Relaxed structures: P63/mmc Zr3Al3C5(0001) on Fm-3m K2Te(111)

3 cells of Zr3Al3C5(0001) on 1 of K2Te(111), with [01-10] along [10-1]; the film is strained by −0.7% and −0.7% in the plane and +0.5% along its normal. The learned potential PET-MAD placed the film on the substrate, for up to three pairs of terminations. DFT then relaxed up to 6 Å on each side of the interface, with the rest of the substrate held and the rest of the film rigid, and the same atoms of each slab alone.

The interface (9 Al, 15 C, 8 K, 4 Te and 9 Zr atoms), relaxed in r2SCAN+rVV10:
45
Lattice="5.7496 0 0 -2.8748 4.9793 0 0 0 44.8" pbc="T T F"
K -0.001 3.322 7.178
Te 0 0.001 8.284
K 2.883 1.669 9.497
K 0 0 11.831
Te 2.875 1.66 13.004
K 0 3.32 14.178
K 2.875 1.66 16.525
Te 0 3.32 17.699
K 0 0 18.872
K 0.009 3.314 21.28
Te -2.865 4.973 22.378
K 2.889 1.65 22.608
Al 5.723 0.021 25.393
Al -0.028 3.339 25.41
Al 2.845 1.686 25.653
C 3.818 0.018 26.099
C 0.919 1.671 26.115
C 3.801 3.357 26.114
Zr 1.879 0.008 27.748
Zr -0.964 1.687 27.751
Zr 1.878 3.357 27.752
C 5.722 0.024 29.01
C 2.848 1.686 28.993
C -0.027 3.343 28.992
Zr 3.812 0.03 30.393
Zr 0.933 1.674 30.393
Zr 3.796 3.345 30.393
C 1.89 0.025 31.787
C 4.765 1.685 31.787
C 1.89 3.345 31.787
Zr 5.723 0.026 33.049
Zr 2.848 1.686 33.049
Zr -0.027 3.346 33.049
C 3.806 0.027 34.477
C 0.931 1.687 34.477
C 3.806 3.346 34.477
Al 1.89 0.028 35.363
Al 4.764 1.688 35.363
Al 1.89 3.348 35.363
C 1.887 0.024 37.329
C 4.762 1.684 37.329
C 1.887 3.344 37.329
Al 3.804 0.025 37.542
Al 0.929 1.685 37.542
Al 3.804 3.345 37.542

The strained slab of P63/mmc Zr3Al3C5(0001) alone (9 Al, 15 C and 9 Zr atoms), relaxed in r2SCAN+rVV10:
33
Lattice="5.7496 0 0 -2.8748 4.9793 0 0 0 25.6" pbc="T T F"
Al 5.726 0.022 6.775
Al 2.852 1.681 6.775
Al -0.024 3.34 6.775
C 3.809 0.02 7.323
C 0.935 1.681 7.323
C 3.808 3.341 7.323
Zr 1.894 0.023 9.032
Zr 4.769 1.683 9.031
Zr 1.894 3.343 9.032
C 5.726 0.022 10.255
C 2.851 1.681 10.255
C -0.024 3.341 10.255
Zr 3.809 0.021 11.658
Zr 0.934 1.681 11.658
Zr 3.809 3.341 11.658
C 1.892 0.02 13.049
C 4.767 1.68 13.049
C 1.892 3.34 13.049
Zr 5.725 0.021 14.311
Zr 2.85 1.681 14.311
Zr -0.024 3.34 14.311
C 3.808 0.022 15.739
C 0.933 1.682 15.739
C 3.808 3.341 15.739
Al 1.892 0.023 16.625
Al 4.766 1.683 16.625
Al 1.892 3.343 16.625
C 1.889 0.019 18.591
C 4.764 1.679 18.591
C 1.889 3.338 18.591
Al 3.806 0.02 18.805
Al 0.931 1.68 18.805
Al 3.806 3.34 18.805

The interface (9 Al, 15 C, 8 K, 4 Te and 9 Zr atoms), relaxed in r2SCAN+rVV10:
45
Lattice="5.7496 0 0 -2.8748 4.9793 0 0 0 44.8" pbc="T T F"
K -0.001 3.322 6.85
Te 0 0.001 7.955
K 2.883 1.669 9.169
K 0 0 11.502
Te 2.875 1.66 12.676
K 0 3.32 13.85
K 2.875 1.66 16.197
Te 0 3.32 17.37
K 0 0 18.544
K -0.032 3.313 20.893
Te 2.844 4.968 22.066
K 2.82 1.665 23.085
Al 0.659 1.987 25.913
Al 3.554 3.685 25.873
Al 3.574 0.312 25.981
C 1.655 0.351 26.12
C 4.496 2.01 26.103
C 1.647 3.635 26.128
Al 1.637 0.342 28.088
Al 4.51 2.015 28.081
Al 1.653 3.641 28.092
C 3.561 0.339 28.957
C 0.679 1.998 28.97
C 3.56 3.661 28.975
Zr 5.474 0.341 30.395
Zr 2.601 1.999 30.398
Zr -0.274 3.659 30.395
C 1.641 0.339 31.711
C 4.516 1.998 31.711
C 1.641 3.658 31.711
Zr 3.558 0.338 33.102
Zr 0.683 1.998 33.102
Zr 3.558 3.658 33.102
C 5.475 0.336 34.504
C 2.6 1.996 34.504
C -0.275 3.656 34.504
Zr 1.641 0.337 35.724
Zr 4.516 1.997 35.724
Zr 1.641 3.657 35.724
C 3.561 0.337 37.504
C 0.687 1.996 37.504
C 3.561 3.656 37.504
Al 5.476 0.338 37.955
Al 2.602 1.998 37.955
Al -0.273 3.658 37.955

The strained slab of P63/mmc Zr3Al3C5(0001) alone (9 Al, 15 C and 9 Zr atoms), relaxed in r2SCAN+rVV10:
33
Lattice="5.7496 0 0 -2.8748 4.9793 0 0 0 25.6" pbc="T T F"
Al 3.553 0.329 6.781
Al 0.678 1.989 6.781
Al 3.553 3.649 6.781
C 1.639 0.334 6.989
C 4.514 1.994 6.989
C 1.639 3.653 6.989
Al 1.64 0.335 8.957
Al 4.515 1.995 8.957
Al 1.64 3.655 8.957
C 3.557 0.335 9.844
C 0.682 1.995 9.844
C 3.557 3.655 9.844
Zr 5.474 0.335 11.267
Zr 2.599 1.995 11.267
Zr -0.276 3.654 11.267
C 1.64 0.334 12.586
C 4.515 1.994 12.586
C 1.64 3.654 12.586
Zr 3.557 0.334 13.977
Zr 0.682 1.993 13.977
Zr 3.557 3.653 13.977
C 5.474 0.332 15.379
C 2.599 1.991 15.379
C -0.276 3.651 15.379
Zr 1.64 0.333 16.599
Zr 4.515 1.992 16.599
Zr 1.64 3.652 16.599
C 3.56 0.332 18.379
C 0.686 1.992 18.379
C 3.56 3.652 18.379
Al 5.475 0.334 18.829
Al 2.601 1.993 18.829
Al -0.274 3.653 18.829
